Relaxed structures from a DFT study of interstitial C in SiC (F-43m)

They can include metastable forms and reference structures, such as a clean host or a free molecule. Learned potentials proposed many of the starting structures, and made any amorphous part.

A periodic cell (C129Si128), relaxed in HSE06:
257
Lattice="-8.6976 8.6976 8.6976 8.6976 -8.6976 8.6976 8.6976 8.6976 -8.6976" pbc="T T T"
Si 6.524 8.692 -6.519
C 5.435 7.613 -5.425
C 9.779 7.601 -5.436
C 7.609 9.78 -5.434
C 7.611 5.508 -5.338
Si 13.044 4.346 -4.344
Si 4.303 4.356 -4.289
Si 8.707 4.359 -4.311
Si 10.867 6.519 -4.345
Si 6.516 6.568 -4.289
Si 4.346 8.701 -4.345
Si 8.694 8.695 -4.344
C 3.258 7.613 -3.258
C 5.435 9.787 -3.258
C 3.233 3.26 -3.223
C 7.61 3.261 -3.245
C 11.987 3.263 -3.223
C 5.424 5.448 -3.234
C 9.792 5.444 -3.235
C 7.611 7.639 -3.223
Si 4.34 2.173 -2.157
Si 8.702 2.17 -2.161
Si 13.064 2.172 -2.154
Si 2.156 4.351 -2.154
Si 6.518 4.353 -2.161
Si 10.88 4.35 -2.157
Si 4.339 6.533 -2.157
Si 8.699 6.532 -2.157
Si 6.52 8.715 -2.154
Si 4.346 10.875 -2.179
C 3.255 1.084 -1.078
C 7.611 1.083 -1.078
C 11.969 1.081 -1.076
C 5.432 3.262 -1.078
C 9.788 3.261 -1.078
C 3.251 5.442 -1.076
C 7.609 5.44 -1.078
C 5.43 7.621 -1.076
C 3.252 9.79 -1.086
C 5.431 11.96 -1.089
Si 8.7 -0.006 0.005
Si 2.166 2.172 0.005
Si 6.521 2.172 0.004
Si 10.878 2.171 0.005
Si 4.342 4.352 0.005
Si 8.699 4.351 0.004
Si 2.164 6.532 0.003
Si 6.52 6.53 0.005
Si 4.34 8.707 0.003
Si 2.164 10.888 -0.005
Si 4.343 13.045 -0.003
Si 2.17 15.217 -0.008
C 1.08 1.081 1.087
C 5.431 1.083 1.087
C 9.789 1.083 1.088
C 14.141 1.081 1.088
C -1.088 3.261 1.087
C 3.254 3.262 1.087
C 7.61 3.262 1.087
C 11.966 3.261 1.087
C 1.08 5.442 1.088
C 5.431 5.441 1.088
C 9.789 5.44 1.087
C -1.088 7.617 1.087
C 3.251 7.62 1.089
C 7.61 7.617 1.087
C 1.06 9.811 1.105
C 5.43 9.792 1.088
C 3.255 11.959 1.087
C 1.061 14.107 1.07
C -1.088 16.301 1.087
C -1.089 11.958 1.773
Si 13.05 -2.179 2.183
Si 2.164 -0.009 2.172
Si 6.52 -0.007 2.17
Si 10.878 -0.007 2.171
Si -0.007 2.171 2.171
Si 4.342 2.171 2.17
Si 8.699 2.172 2.171
Si 13.054 2.172 2.17
Si -2.168 4.352 2.171
Si 2.166 4.351 2.17
Si 6.521 4.351 2.171
Si 10.878 4.352 2.17
Si -0.002 6.529 2.178
Si 4.342 6.53 2.171
Si 8.7 6.53 2.17
Si -2.159 8.708 2.18
Si 2.17 8.702 2.183
Si 6.521 8.706 2.17
Si 4.343 10.873 2.178
Si 2.164 13.03 2.18
Si -0.017 15.211 2.18
Si 0.088 10.784 2.401
Si -2.263 13.134 2.401
C 11.957 -3.261 3.273
C 5.43 -1.098 3.251
C 9.787 -1.094 3.253
C 3.251 1.081 3.251
C 7.609 1.083 3.253
C 11.965 1.084 3.253
C -3.249 3.261 3.251
C 1.074 3.262 3.251
C 5.432 3.261 3.253
C 9.788 3.263 3.253
C -1.087 5.44 3.263
C 3.255 5.439 3.253
C 7.611 5.44 3.253
C -3.257 7.62 3.261
C 1.087 7.608 3.273
C 5.433 7.617 3.253
C 3.264 9.784 3.273
C 5.431 11.958 3.263
C 3.252 14.128 3.261
C -1.088 9.712 3.36
C -3.335 11.959 3.36
C 1.159 11.96 3.359
Si 8.698 -4.35 4.349
Si 6.52 -2.192 4.329
Si 4.339 -0.01 4.332
Si 8.699 -0.009 4.332
Si -2.173 2.173 4.349
Si 2.156 2.172 4.329
Si 6.518 2.17 4.336
Si 10.88 2.173 4.332
Si -0.002 4.35 4.349
Si 4.34 4.35 4.332
Si 8.702 4.353 4.336
Si 6.521 6.532 4.332
Si 10.868 -2.172 4.352
Si -2.172 6.526 4.354
Si 2.177 6.52 4.352
Si -4.345 8.702 4.352
Si 0.006 8.652 4.409
Si 4.352 8.695 4.352
Si -2.185 10.862 4.387
Si 2.219 10.865 4.409
C 7.61 -5.436 5.436
C 5.435 -3.264 5.433
C 9.782 -3.261 5.44
C 3.258 -1.09 5.432
C 7.611 -1.116 5.398
C 1.085 1.086 5.433
C 5.424 1.075 5.409
C 9.792 1.079 5.41
C -1.088 3.262 5.436
C 3.233 3.263 5.398
C 7.61 3.262 5.42
C 11.988 3.26 5.398
C -3.26 5.437 5.433
C 1.088 5.434 5.44
C 5.428 5.444 5.41
C 9.796 5.448 5.409
C -5.433 7.613 5.432
C 3.264 7.607 5.44
C 7.609 7.639 5.398
C 5.438 9.784 5.44
C -1.089 7.582 5.475
C -3.27 9.777 5.462
C 1.099 9.773 5.463
Si 8.696 -6.524 6.524
Si 6.524 -4.348 6.524
Si 4.346 -2.178 6.52
Si 8.694 -2.172 6.519
Si 2.171 -0.003 6.52
Si 6.516 -0.045 6.464
Si 10.867 0.004 6.52
Si 0.001 2.176 6.524
Si 4.303 2.168 6.464
Si 8.707 2.164 6.485
Si -2.176 4.347 6.524
Si 2.176 4.346 6.519
Si 6.513 4.359 6.485
Si 10.917 4.356 6.463
Si -4.346 6.526 6.52
Si 0.002 6.505 6.544
Si 4.353 6.519 6.52
Si 8.704 6.569 6.463
Si -6.521 8.701 6.52
Si -2.176 8.689 6.541
Si 2.184 8.688 6.541
Si 6.526 8.695 6.519
C 7.61 1.015 7.513
C 5.363 3.262 7.513
C 9.857 3.261 7.513
C 7.61 5.509 7.513
C 5.448 -5.435 7.621
C 9.772 -5.437 7.622
C 3.268 -3.259 7.62
C 7.609 -3.257 7.609
C 1.09 -1.081 7.62
C 5.435 -1.09 7.599
C 9.779 -1.078 7.611
C -1.087 1.1 7.621
C 3.259 1.087 7.599
C 1.091 3.261 7.609
C -5.434 5.437 7.599
C -1.088 5.423 7.622
C 3.271 5.431 7.611
C -3.265 7.604 7.62
C 1.093 7.6 7.622
C 5.441 7.601 7.611
C 7.611 9.78 7.609
Si 6.435 2.086 8.472
Si 8.786 4.437 8.471
Si 6.53 -6.526 8.701
Si 4.357 -4.347 8.702
Si 8.691 -4.346 8.701
Si 2.18 -2.168 8.701
Si 6.524 -2.169 8.694
Si 0.002 0.008 8.702
Si 4.353 0.004 8.69
Si 8.681 0.01 8.692
Si -2.178 2.181 8.701
Si 2.18 2.176 8.694
Si 0.003 4.342 8.701
Si 4.359 4.333 8.692
Si -2.177 6.515 8.702
Si 2.183 6.513 8.701
Si 6.539 6.513 8.692
Si -4.356 8.691 8.701
Si 4.358 8.689 8.701
Si 8.696 8.692 8.694
C 7.61 3.262 9.099
C 5.443 -3.256 9.785
C 3.271 -1.078 9.783
C 1.092 1.094 9.785
C 5.462 1.113 9.767
C -1.088 3.262 9.785
C 3.268 3.262 9.785
C -3.268 5.429 9.785
C 1.093 5.429 9.785
C 5.462 5.41 9.803
C -5.446 7.601 9.783
C -1.088 7.603 9.785
C 3.271 7.601 9.787
Si 4.358 -2.166 10.869
Si 2.182 0.01 10.869
Si 0.003 2.181 10.869
Si 4.359 2.19 10.878
Si -2.178 4.342 10.869
Si 2.18 4.347 10.876
Si -4.358 6.513 10.869
Si 0.002 6.515 10.868
C 3.272 -3.256 11.948
C 1.093 -1.077 11.948
C -1.088 1.1 11.949
C -1.087 5.423 11.949
C 3.271 1.092 11.959
C 1.091 3.262 11.961
Si 4.366 -4.346 13.026
Si 2.184 -2.165 13.029
Si 0.002 0.018 13.026
Si -2.176 2.176 13.046
Si 2.176 2.177 13.051
C 1.088 1.089 14.13
C 1.087 -1.085 16.297

A periodic cell (C129Si128, net moment 2 μB), relaxed in HSE06:
257
Lattice="-8.6976 8.6976 8.6976 8.6976 -8.6976 8.6976 8.6976 8.6976 -8.6976" pbc="T T T"
Si 6.524 8.692 -6.52
C 5.435 7.612 -5.425
C 9.779 7.601 -5.436
C 7.609 9.78 -5.434
C 7.611 5.507 -5.339
Si 13.044 4.346 -4.344
Si 4.304 4.355 -4.29
Si 8.707 4.359 -4.311
Si 10.868 6.519 -4.345
Si 6.516 6.568 -4.29
Si 4.346 8.701 -4.345
Si 8.694 8.695 -4.344
C 3.258 7.613 -3.258
C 5.435 9.787 -3.258
C 3.233 3.26 -3.224
C 7.61 3.261 -3.245
C 11.987 3.263 -3.224
C 5.424 5.448 -3.235
C 9.793 5.444 -3.235
C 7.611 7.638 -3.224
Si 4.34 2.173 -2.157
Si 8.702 2.17 -2.161
Si 13.063 2.172 -2.154
Si 2.157 4.351 -2.154
Si 6.518 4.353 -2.161
Si 10.88 4.35 -2.157
Si 4.339 6.533 -2.157
Si 8.699 6.532 -2.157
Si 6.52 8.715 -2.154
Si 4.346 10.875 -2.179
C 3.255 1.084 -1.078
C 7.611 1.083 -1.078
C 11.969 1.081 -1.076
C 5.432 3.262 -1.078
C 9.788 3.261 -1.078
C 3.251 5.442 -1.076
C 7.609 5.44 -1.078
C 5.43 7.62 -1.076
C 3.252 9.79 -1.087
C 5.431 11.96 -1.089
Si 2.166 2.172 0.005
Si 6.521 2.172 0.004
Si 10.878 2.171 0.005
Si 4.342 4.352 0.005
Si 8.699 4.351 0.004
Si 2.164 6.531 0.003
Si 6.52 6.529 0.005
Si 4.34 8.707 0.003
Si 2.164 10.888 -0.005
Si 4.343 13.045 -0.003
Si 2.17 15.217 -0.008
C 1.08 1.081 1.087
C 5.431 1.083 1.087
C 9.789 1.083 1.088
C 14.14 1.081 1.088
C -1.088 3.261 1.087
C 3.254 3.261 1.087
C 7.61 3.261 1.088
C 11.966 3.261 1.087
C 1.08 5.442 1.088
C 5.431 5.44 1.088
C 9.789 5.44 1.087
C -1.088 7.617 1.087
C 3.252 7.62 1.089
C 7.61 7.617 1.087
C 1.061 9.811 1.105
C 5.43 9.792 1.088
C 3.255 11.959 1.087
C 1.061 14.108 1.07
C -1.088 16.302 1.087
C -1.089 11.958 1.772
Si 13.05 -2.178 2.183
Si 2.164 -0.008 2.172
Si 6.52 -0.006 2.17
Si 10.878 -0.007 2.171
Si -0.007 2.171 2.171
Si 4.342 2.171 2.17
Si 8.699 2.172 2.171
Si 13.054 2.172 2.17
Si -2.168 4.351 2.171
Si 2.166 4.351 2.17
Si 6.521 4.351 2.171
Si 10.878 4.352 2.17
Si -0.002 6.529 2.178
Si 4.342 6.529 2.171
Si 8.7 6.529 2.17
Si -2.159 8.707 2.18
Si 2.17 8.701 2.182
Si 6.521 8.706 2.17
Si 4.343 10.873 2.178
Si 2.164 13.03 2.18
Si -0.016 15.211 2.18
Si 0.087 10.784 2.399
Si -2.262 13.133 2.399
C 11.957 -3.261 3.273
C 5.43 -1.097 3.251
C 9.788 -1.094 3.253
C 3.251 1.081 3.251
C 7.609 1.083 3.253
C 11.965 1.084 3.253
C -3.25 3.261 3.251
C 1.074 3.262 3.251
C 5.432 3.261 3.253
C 9.788 3.262 3.253
C -1.087 5.44 3.263
C 3.255 5.439 3.253
C 7.611 5.44 3.253
C -3.257 7.62 3.261
C 1.087 7.608 3.273
C 5.432 7.617 3.253
C 3.263 9.784 3.273
C 5.431 11.958 3.263
C 3.252 14.128 3.261
C -1.088 9.713 3.359
C -3.334 11.959 3.359
C 1.158 11.96 3.358
Si 8.698 -4.35 4.349
Si 6.52 -2.192 4.329
Si 4.339 -0.01 4.332
Si 8.699 -0.009 4.332
Si -2.173 2.173 4.349
Si 2.157 2.172 4.329
Si 6.518 2.17 4.336
Si 10.88 2.172 4.332
Si -0.002 4.35 4.349
Si 4.34 4.35 4.332
Si 8.701 4.353 4.336
Si 6.521 6.532 4.332
Si 10.869 -2.172 4.352
Si -2.172 6.525 4.354
Si 2.177 6.52 4.352
Si -4.345 8.701 4.352
Si 0.006 8.653 4.408
Si 4.351 8.695 4.352
Si -2.185 10.862 4.387
Si 2.219 10.865 4.408
C 7.61 -5.436 5.436
C 5.435 -3.264 5.433
C 9.782 -3.261 5.44
C 3.258 -1.09 5.433
C 7.611 -1.115 5.399
C 1.085 1.086 5.433
C 5.424 1.075 5.41
C 9.793 1.079 5.41
C -1.088 3.261 5.436
C 3.233 3.263 5.399
C 7.61 3.262 5.42
C 11.987 3.26 5.399
C -3.26 5.437 5.433
C 1.087 5.434 5.44
C 5.427 5.444 5.41
C 9.796 5.448 5.41
C -5.434 7.613 5.433
C 3.264 7.608 5.44
C 7.609 7.638 5.399
C 5.438 9.784 5.44
C -1.089 7.582 5.474
C -3.27 9.776 5.462
C 1.098 9.773 5.463
Si 8.696 -6.524 6.524
Si 6.524 -4.348 6.524
Si 4.346 -2.178 6.52
Si 8.694 -2.172 6.519
Si 2.171 -0.003 6.52
Si 6.516 -0.045 6.465
Si 10.868 0.004 6.52
Si 0.001 2.176 6.524
Si 4.304 2.168 6.465
Si 8.708 2.164 6.485
Si -2.176 4.347 6.524
Si 2.176 4.346 6.519
Si 6.512 4.359 6.486
Si 10.916 4.355 6.465
Si -4.346 6.526 6.52
Si 0.002 6.506 6.543
Si 4.352 6.519 6.52
Si 8.704 6.568 6.465
Si -6.521 8.701 6.52
Si -2.177 8.689 6.541
Si 2.184 8.688 6.541
Si 6.526 8.695 6.519
C 7.611 1.015 7.514
C 5.364 3.262 7.514
C 9.856 3.261 7.514
C 7.609 5.508 7.514
C 5.448 -5.436 7.621
C 9.772 -5.437 7.621
C 3.268 -3.259 7.619
C 7.609 -3.257 7.609
C 1.09 -1.081 7.619
C 5.435 -1.089 7.6
C 9.779 -1.078 7.611
C -1.087 1.099 7.621
C 3.259 1.087 7.6
C 1.091 3.261 7.609
C -5.434 5.436 7.6
C -1.088 5.424 7.621
C 3.27 5.431 7.611
C -3.265 7.604 7.62
C 1.092 7.6 7.621
C 5.441 7.601 7.611
C 7.611 9.78 7.609
Si 6.436 2.087 8.474
Si 8.785 4.436 8.473
Si 6.529 -6.526 8.701
Si 4.357 -4.347 8.702
Si 8.691 -4.346 8.701
Si 2.18 -2.168 8.701
Si 6.524 -2.169 8.694
Si 0.002 0.008 8.702
Si 4.352 0.004 8.69
Si 8.681 0.01 8.692
Si -2.178 2.181 8.701
Si 2.179 2.176 8.694
Si 0.002 4.342 8.701
Si 4.358 4.333 8.692
Si -2.177 6.515 8.702
Si 2.182 6.514 8.701
Si 6.539 6.513 8.692
Si -4.356 8.691 8.701
Si 0.003 8.691 8.702
Si 4.358 8.689 8.701
Si 8.696 8.692 8.694
C 7.61 3.262 9.1
C 5.443 -3.256 9.785
C 3.271 -1.078 9.783
C 1.092 1.094 9.785
C 5.462 1.113 9.768
C -1.088 3.261 9.785
C 3.268 3.261 9.785
C -3.268 5.429 9.785
C 1.092 5.429 9.785
C 5.461 5.41 9.803
C -5.446 7.601 9.783
C -1.088 7.604 9.785
C 3.271 7.601 9.787
Si 4.358 -2.166 10.869
Si 2.182 0.009 10.869
Si 0.002 2.181 10.869
Si 4.358 2.19 10.878
Si -2.178 4.342 10.869
Si 2.179 4.347 10.876
Si -4.357 6.514 10.869
Si 0.002 6.515 10.868
C 3.271 -3.256 11.949
C 1.092 -1.077 11.949
C -1.088 1.099 11.949
C -1.087 5.424 11.949
C 3.27 1.092 11.959
C 1.091 3.262 11.961
Si 4.366 -4.346 13.027
Si 2.184 -2.165 13.03
Si 0.002 0.017 13.027
Si -2.176 2.176 13.046
Si 2.176 2.177 13.051
C 1.087 1.089 14.131
C 1.087 -1.085 16.297

A periodic cell (C129Si128, charge +2), relaxed in DD-r2SCAN (15.3% exact exchange):
257
Lattice="-8.6887 8.6887 8.6887 8.6887 -8.6887 8.6887 8.6887 8.6887 -8.6887" pbc="T T T"
C 7.603 5.435 -5.431
C 11.947 5.426 -5.423
C 5.434 7.604 -5.431
C 9.763 7.556 -5.372
C 7.555 9.765 -5.372
C 5.425 11.948 -5.423
Si 8.689 4.341 -4.342
Si 13.037 4.337 -4.338
Si 6.516 6.517 -4.342
Si 10.871 6.471 -4.294
Si 8.679 8.68 -4.298
Si 6.47 10.873 -4.294
C 11.946 3.257 -3.255
C 5.432 5.433 -3.261
C 3.256 11.947 -3.255
C 9.769 5.413 -3.236
C 7.595 7.596 -3.242
C 5.412 9.771 -3.236
Si 8.689 2.171 -2.172
Si 6.523 4.35 -2.177
Si 10.861 4.332 -2.158
Si 4.348 6.524 -2.177
Si 8.687 6.511 -2.157
Si 6.509 8.688 -2.157
Si 4.33 10.863 -2.158
C 7.6 1.086 -1.087
C 11.947 1.086 -1.087
C 5.433 3.26 -1.092
C 9.772 3.252 -1.08
C 3.259 5.435 -1.092
C 7.6 5.427 -1.08
C 11.948 5.425 -1.08
C 1.085 7.601 -1.087
C 5.426 7.601 -1.08
C 9.774 7.6 -1.081
C 3.251 9.774 -1.08
C 7.599 9.775 -1.081
C 5.424 11.949 -1.08
Si 2.323 2.324 -0.23
Si 4.36 0.005 0.002
Si 8.688 0.004 0.002
Si 6.522 2.174 -0.003
Si 10.859 2.169 0.002
Si 15.188 2.167 0.002
Si 8.688 4.341 0.003
Si 13.031 4.341 0.003
Si 0.004 4.361 0.002
Si 4.362 4.363 -0.011
Si 2.172 6.524 -0.003
Si 6.516 6.518 0.002
Si 10.861 6.513 0.005
Si 0.002 8.69 0.002
Si 4.339 8.689 0.003
Si 8.687 8.688 0.004
Si 2.167 10.86 0.002
Si 6.512 10.862 0.005
Si 4.34 13.032 0.003
Si 2.165 15.189 0.002
C 1.085 1.086 0.46
C 3.247 -1.076 1.098
C 7.6 -1.083 1.086
C 11.947 -1.083 1.087
C 16.3 -1.076 1.075
C 5.431 1.086 1.087
C 9.773 1.086 1.087
C 14.116 1.086 1.087
C -1.078 3.249 1.098
C 3.247 3.249 1.075
C 7.6 3.255 1.087
C 11.947 3.255 1.086
C 1.085 5.432 1.087
C 5.428 5.429 1.088
C 9.774 5.427 1.087
C -1.084 7.601 1.086
C 3.254 7.601 1.087
C 7.6 7.601 1.087
C 1.085 9.775 1.086
C 5.426 9.775 1.086
C -1.084 11.949 1.087
C 3.254 11.949 1.086
C 1.085 14.118 1.087
C 1.085 1.086 1.713
Si 8.688 -2.168 2.17
Si 13.031 -2.169 2.17
Si 6.522 -0.001 2.176
Si 10.859 0.004 2.171
Si 15.188 0.005 2.172
Si 4.359 2.167 2.172
Si 8.688 2.169 2.171
Si 13.025 2.174 2.176
Si 6.516 4.341 2.17
Si 10.859 4.341 2.17
Si 2.165 4.361 2.172
Si -0.003 6.524 2.176
Si 4.34 6.518 2.17
Si 8.686 6.513 2.168
Si -2.17 8.689 2.17
Si 2.167 8.689 2.171
Si 6.512 8.687 2.168
Si 0.002 10.86 2.171
Si 4.339 10.86 2.17
Si -2.17 13.032 2.17
Si 2.172 13.026 2.176
Si 0.004 15.189 2.172
Si 2.323 -0.152 2.403
Si -0.154 2.325 2.403
C 7.6 -3.255 3.253
C 11.948 -3.253 3.253
C 5.433 -1.087 3.266
C 9.772 -1.08 3.253
C 3.304 1.096 3.317
C 7.6 1.086 3.26
C 11.947 1.086 3.26
C 1.095 3.305 3.317
C 5.424 3.256 3.257
C 9.775 3.252 3.253
C -1.089 5.434 3.266
C 3.255 5.425 3.257
C 7.599 5.425 3.253
C 11.947 5.427 3.253
C 1.084 7.601 3.26
C 5.424 7.6 3.253
C 9.773 7.6 3.254
C -1.081 9.774 3.253
C 3.251 9.776 3.253
C 7.599 9.774 3.254
C -3.254 11.949 3.253
C 1.085 11.948 3.26
C 5.426 11.948 3.253
Si 10.861 -2.159 4.331
Si 8.689 0.001 4.345
Si 13.028 0.002 4.347
Si 6.519 2.17 4.347
Si 10.858 2.171 4.345
Si 4.342 4.343 4.346
Si 8.686 4.331 4.331
Si 2.169 6.52 4.347
Si 6.507 6.508 4.331
Si 10.86 6.51 4.33
Si 0 8.69 4.345
Si 4.33 8.687 4.331
Si 8.683 8.684 4.329
Si -2.161 10.863 4.331
Si 2.17 10.859 4.345
Si 6.509 10.862 4.33
Si 6.523 -2.177 4.35
Si 4.388 -0.012 4.395
Si 2.18 2.181 4.391
Si 13.024 4.349 4.35
Si -0.013 4.39 4.395
Si -2.179 6.524 4.35
C 5.432 -3.261 5.434
C 9.769 -3.241 5.409
C 3.264 -1.093 5.445
C 7.603 -1.086 5.434
C 11.946 -1.085 5.428
C 1.085 1.086 5.442
C 9.773 1.086 5.431
C -1.094 3.265 5.445
C 3.263 3.264 5.447
C 7.601 3.257 5.428
C -3.262 5.433 5.434
C 5.427 5.428 5.428
C 9.778 5.413 5.409
C -1.087 7.604 5.434
C 3.256 7.602 5.428
C 7.595 7.596 5.417
C -3.242 9.771 5.409
C 1.085 9.775 5.431
C 5.412 9.779 5.409
C -1.086 11.947 5.428
C 5.446 1.09 5.453
C 1.089 5.448 5.453
Si 6.516 -4.345 6.515
Si 10.871 -4.299 6.467
Si 4.351 -2.18 6.531
Si 8.689 -2.168 6.515
Si 2.175 -0.004 6.533
Si 6.528 -0.002 6.531
Si 10.859 0.001 6.516
Si -0.006 2.177 6.533
Si 4.349 2.173 6.532
Si 8.688 2.171 6.516
Si 6.51 4.337 6.511
Si 10.858 4.34 6.515
Si -2.182 4.353 6.531
Si 2.172 4.35 6.532
Si -4.346 6.517 6.515
Si -0.003 6.529 6.531
Si 4.335 6.511 6.512
Si 8.676 6.471 6.467
Si -2.17 8.69 6.515
Si 2.169 8.689 6.516
Si 6.47 8.677 6.467
Si -4.3 10.873 6.467
Si 4.339 10.859 6.515
C 9.763 -5.384 7.545
C 9.784 7.556 7.545
C -5.385 9.764 7.545
C 7.555 9.785 7.545
C 5.434 -5.432 7.605
C 7.603 -3.263 7.605
C 5.434 -1.088 7.608
C 3.259 1.086 7.608
C 7.608 1.087 7.609
C 1.084 3.261 7.608
C 5.432 3.259 7.608
C 9.773 3.259 7.602
C -5.433 5.435 7.604
C -1.089 5.436 7.608
C 3.258 5.433 7.608
C 7.6 5.426 7.596
C -3.264 7.604 7.605
C 1.086 7.609 7.609
C 5.425 7.601 7.596
Si 8.535 8.536 8.459
Si 6.519 -2.171 8.691
Si 4.347 -0.001 8.693
Si 2.171 2.173 8.693
Si 6.519 2.171 8.692
Si -0.003 4.348 8.693
Si 4.342 4.343 8.69
Si 8.686 4.337 8.685
Si -2.172 6.52 8.691
Si 2.17 6.52 8.692
Si 6.496 6.497 8.677
Si 4.336 8.687 8.686
C 5.43 -3.259 9.774
C 3.259 -1.088 9.775
C 1.085 1.086 9.775
C 5.432 1.086 9.775
C -1.089 3.26 9.775
C 3.258 3.26 9.775
C -3.26 5.431 9.774
C 1.085 5.434 9.775
C 5.43 5.431 9.777
Si 6.496 -4.325 10.873
Si 4.342 -2.171 10.86
Si 2.171 0 10.857
Si -0.002 2.173 10.857
Si 4.347 2.173 10.857
Si -2.172 4.343 10.86
Si 2.172 4.348 10.857
Si -4.327 6.498 10.873
C 5.432 -1.087 11.942
C 3.259 1.086 11.942
C 1.085 3.261 11.942
Si 4.349 -0.001 13.019
Si 2.175 2.177 13.018
Si -0.002 4.35 13.019
Si 4.351 4.353 13.02
C 3.263 -1.092 14.103
C 1.085 1.086 14.108
C -1.093 3.264 14.103
C 3.264 3.265 14.106
Si 2.18 -0.009 15.16
Si -0.01 2.181 15.16
